Relaxed point defects in ZnAl2Ru3Ti6 (I4/mmm)

Each is one defect in a periodic cell, named by the atoms that it adds and removes. Nearby atoms may have rearranged, and its site needn't be the most stable one. Unless it was free, the lattice is the bulk crystal's, which may come from another functional.

One Ti vacancy (Al10Ru15Ti29Zn5), relaxed in r2SCAN:
59
Lattice="4.3852 8.7704 0 8.7704 -4.3852 0 -2.1926 -2.1926 -9.4083" pbc="T T T"
Zn 2.205 -2.224 -9.385
Ru 8.775 -0.015 -9.306
Zn 6.556 2.21 -9.341
Ti 6.6 -4.383 -8.06
Ti 6.558 -0.032 -7.887
Ti 4.347 2.19 -7.899
Ti 2.195 4.404 -7.869
Ti 4.394 -2.282 -7.829
Ti 8.752 -2.304 -7.828
Ti 0.026 -2.092 -7.803
Ti 2.076 0 -7.803
Ti 8.777 2.299 -7.774
Ti 6.691 4.391 -7.785
Ru 2.194 -2.19 -6.268
Al 4.371 0.018 -6.317
Al 8.757 -0.015 -6.333
Ru 10.975 2.183 -6.26
Al 4.395 4.363 -6.316
Ru 6.589 -2.176 -6.246
Ru 6.513 2.114 -6.249
Ru 2.246 2.265 -6.245
Al 5.009 -4.368 -5.892
Al -0.623 -0.008 -5.87
Ti 2.071 0.02 -4.79
Ti 6.699 4.363 -4.786
Ti 4.294 -2.1 -4.692
Ti 8.873 -2.107 -4.713
Ti 8.665 2.107 -4.722
Ti 4.394 2.192 -4.702
Ti 4.477 6.482 -4.691
Ti 6.551 -0.118 -4.615
Ti 2.213 4.51 -4.619
Al 10.948 2.831 -3.563
Al 6.582 -2.803 -3.521
Ru 0.011 -0.026 -3.153
Ru 4.314 0.044 -3.164
Ru 8.767 0.023 -3.152
Ru 4.466 4.333 -3.153
Ru 8.756 4.397 -3.155
Al 2.238 2.199 -3.092
Al 6.559 2.189 -3.082
Al 6.579 6.574 -3.063
Ti 4.489 -2.197 -1.58
Ti 8.675 -2.192 -1.642
Ti 6.572 -0.097 -1.602
Ti 8.886 2.225 -1.606
Ti 2.182 4.496 -1.618
Ti 4.26 6.554 -1.613
Ti 2.182 -0.003 -1.524
Ti 4.398 2.185 -1.479
Ti 6.597 4.381 -1.51
Ti 10.968 4.371 -1.367
Zn 8.764 0.045 -0.08
Ru 2.181 2.207 -0.097
Ru 6.568 -2.189 -0.002
Ru 6.6 2.179 -0.005
Zn 4.33 4.402 -0.005
Ru 6.577 6.588 -0.003
Zn 4.439 8.715 -0.002

One Ru vacancy (Al10Ru14Ti30Zn5, net moment 4.8 μB), relaxed in r2SCAN:
59
Lattice="4.3852 8.7704 0 8.7704 -4.3852 0 -2.1926 -2.1926 -9.4083" pbc="T T T"
Zn 6.55 -2.228 -9.386
Zn 2.234 2.176 -9.405
Ti 8.771 2.08 -7.952
Ti 6.578 -4.395 -7.875
Ti -0.006 -2.213 -7.88
Ti 4.382 -2.177 -7.87
Ti 8.778 -2.076 -7.949
Ti 2.177 0.005 -7.874
Ti 6.69 0 -7.943
Ti 4.386 2.192 -7.871
Ti 2.074 4.396 -7.944
Ti 6.593 4.377 -7.881
Ru 2.191 -2.192 -6.266
Al -0.005 0.046 -6.323
Al 4.432 0.01 -6.319
Al 8.777 4.345 -6.321
Al 4.342 4.372 -6.321
Ru 6.553 -2.211 -6.211
Al 8.759 0.001 -6.209
Ru 2.22 2.171 -6.208
Ru 6.554 2.204 -6.209
Ru 10.986 2.217 -6.182
Ti 6.575 -4.368 -4.712
Ti 4.374 -2.198 -4.704
Ti 8.773 -2.21 -4.697
Ti 2.203 0.006 -4.704
Ti 6.556 -0.011 -4.677
Ti 4.393 2.193 -4.688
Ti 8.753 2.208 -4.702
Ti 2.21 4.369 -4.706
Ti 6.57 4.385 -4.721
Ti 4.407 6.589 -4.731
Ru 0.025 0.019 -3.198
Ru 8.747 -0.024 -3.227
Al 10.975 2.191 -3.199
Ru 4.409 4.374 -3.199
Ru 8.743 4.407 -3.2
Al 6.583 -2.239 -3.085
Ru 4.387 0 -3.143
Al 2.186 2.233 -3.088
Al 6.621 2.206 -3.087
Al 6.531 6.568 -3.089
Ti 4.401 -2.198 -1.534
Ti 8.771 -2.183 -1.533
Ti 2.196 -0.016 -1.539
Ti 6.584 0.02 -1.528
Ti 4.37 2.201 -1.527
Ti 8.889 2.182 -1.464
Ti 10.956 4.268 -1.46
Ti 6.577 4.386 -1.537
Ti 2.192 4.498 -1.457
Ti 4.273 6.577 -1.466
Ru 6.603 -2.125 -0.001
Zn 0.027 0.035 -0.022
Zn 4.385 0 0
Ru 2.167 2.125 0.001
Ru 6.518 2.219 0.001
Zn 8.729 4.402 -0.003
Ru 6.637 6.551 -0.001

One Zn vacancy (Al10Ru15Ti30Zn4), relaxed in r2SCAN:
59
Lattice="4.3852 8.7704 0 8.7704 -4.3852 0 -2.1926 -2.1926 -9.4083" pbc="T T T"
Zn 2.158 -2.207 -9.406
Zn 6.588 -2.218 -9.405
Ru 0.025 0.019 -9.407
Ti 6.579 -4.499 -7.96
Ti -0.126 -2.194 -7.964
Ti 8.892 2.199 -7.962
Ti 2.19 4.503 -7.968
Ti 4.383 -2.19 -7.885
Ti 8.773 -2.19 -7.871
Ti 2.192 -0.001 -7.883
Ti 6.583 0.003 -7.881
Ti 4.387 2.188 -7.884
Ti 6.575 4.384 -7.869
Al 4.404 -4.399 -6.312
Ru 2.185 -2.19 -6.251
Ru 6.566 -2.199 -6.251
Al -0.021 -0.026 -6.311
Al 4.393 -0.006 -6.282
Al 8.801 0.033 -6.311
Ru 2.202 2.21 -6.251
Al 4.351 4.4 -6.314
Ru 6.59 2.186 -6.235
Ru 10.961 2.188 -6.206
Ti 6.576 -4.38 -4.704
Ti 4.395 -2.203 -4.688
Ti 8.771 -2.19 -4.73
Ti 2.186 -0.011 -4.714
Ti 6.598 -0.003 -4.704
Ti 4.365 2.196 -4.705
Ti 8.777 2.204 -4.694
Ti 2.192 4.382 -4.678
Ti 6.568 4.396 -4.72
Ti 4.387 6.572 -4.704
Ru 0.002 0.005 -3.202
Ru 4.373 0.007 -3.173
Ru 8.761 -0.017 -3.157
Ru 4.397 4.392 -3.157
Ru 8.778 4.383 -3.158
Al 6.612 -2.208 -3.094
Al 2.162 2.159 -3.097
Al 6.57 2.199 -3.127
Al 10.984 2.218 -3.097
Al 6.559 6.592 -3.096
Ti 4.388 -2.192 -1.539
Ti 6.576 0.004 -1.524
Ti 4.38 2.189 -1.527
Ti 8.771 2.194 -1.525
Ti 2.19 4.383 -1.537
Ti 6.58 4.383 -1.524
Ti 8.773 -2.31 -1.441
Ti 2.071 -0.006 -1.447
Ti 11.089 4.387 -1.444
Ti 4.384 6.691 -1.448
Ru 6.556 -2.163 0.001
Ru 6.578 2.193 0
Ru 10.938 2.174 -0.002
Zn 4.375 4.411 -0.003
Zn 8.805 4.399 -0.002
Ru 6.6 6.548 -0.001

One Al vacancy (Al9Ru15Ti30Zn5), relaxed in r2SCAN:
59
Lattice="4.3852 8.7704 0 8.7704 -4.3852 0 -2.1926 -2.1926 -9.4083" pbc="T T T"
Zn 2.208 -2.204 -9.385
Ru 4.402 -0.005 -9.404
Ru 8.769 -0.004 -9.355
Ti 6.577 -4.38 -7.912
Ti -0.006 -2.201 -7.89
Ti 4.415 -2.203 -7.873
Ti 8.769 -2.199 -7.862
Ti 2.165 0.004 -7.875
Ti 6.585 0.015 -7.885
Ti 4.37 2.209 -7.897
Ti 8.765 2.201 -7.901
Ti 2.201 4.379 -7.9
Ti 6.588 4.37 -7.852
Al -0.053 -0.041 -6.256
Al 4.381 0.007 -6.298
Al 8.81 0.039 -6.275
Ru 10.964 2.196 -6.33
Al 8.821 4.346 -6.253
Al 4.35 4.416 -6.255
Ru 2.168 -2.181 -6.245
Ru 6.564 -2.224 -6.231
Ru 2.211 2.21 -6.23
Ru 6.595 2.187 -6.233
Ti 4.376 -2.195 -4.711
Ti 8.769 -2.191 -4.718
Ti 2.183 0.006 -4.714
Ti 6.586 -0.006 -4.715
Ti 4.395 2.194 -4.709
Ti 6.58 4.385 -4.718
Ti 6.577 -4.528 -4.573
Ti 8.914 2.187 -4.584
Ti 2.19 4.52 -4.589
Ti 4.242 6.575 -4.584
Ru 4.388 -0.001 -3.174
Al 6.574 -2.213 -3.121
Ru 0.04 0.035 -3.142
Ru 8.732 -0.032 -3.148
Al 2.198 2.217 -3.122
Al 6.607 2.191 -3.122
Ru 4.421 4.338 -3.149
Ru 8.73 4.43 -3.148
Al 6.55 6.578 -3.122
Ti 8.905 2.2 -1.633
Ti 10.962 4.261 -1.629
Ti 2.192 4.519 -1.641
Ti 4.247 6.581 -1.637
Ti 4.377 -2.189 -1.525
Ti 8.774 -2.19 -1.527
Ti 2.195 0.005 -1.524
Ti 6.586 -0.003 -1.52
Ti 4.395 2.184 -1.522
Ti 6.569 4.384 -1.525
Ru 6.568 -2.203 -0.014
Zn 8.811 0.038 -0.041
Ru 2.2 2.217 -0.013
Zn 4.343 4.4 -0.045
Zn 8.78 4.373 -0.042
Zn 13.133 4.36 -0.024
Ru 6.567 6.579 -0.014
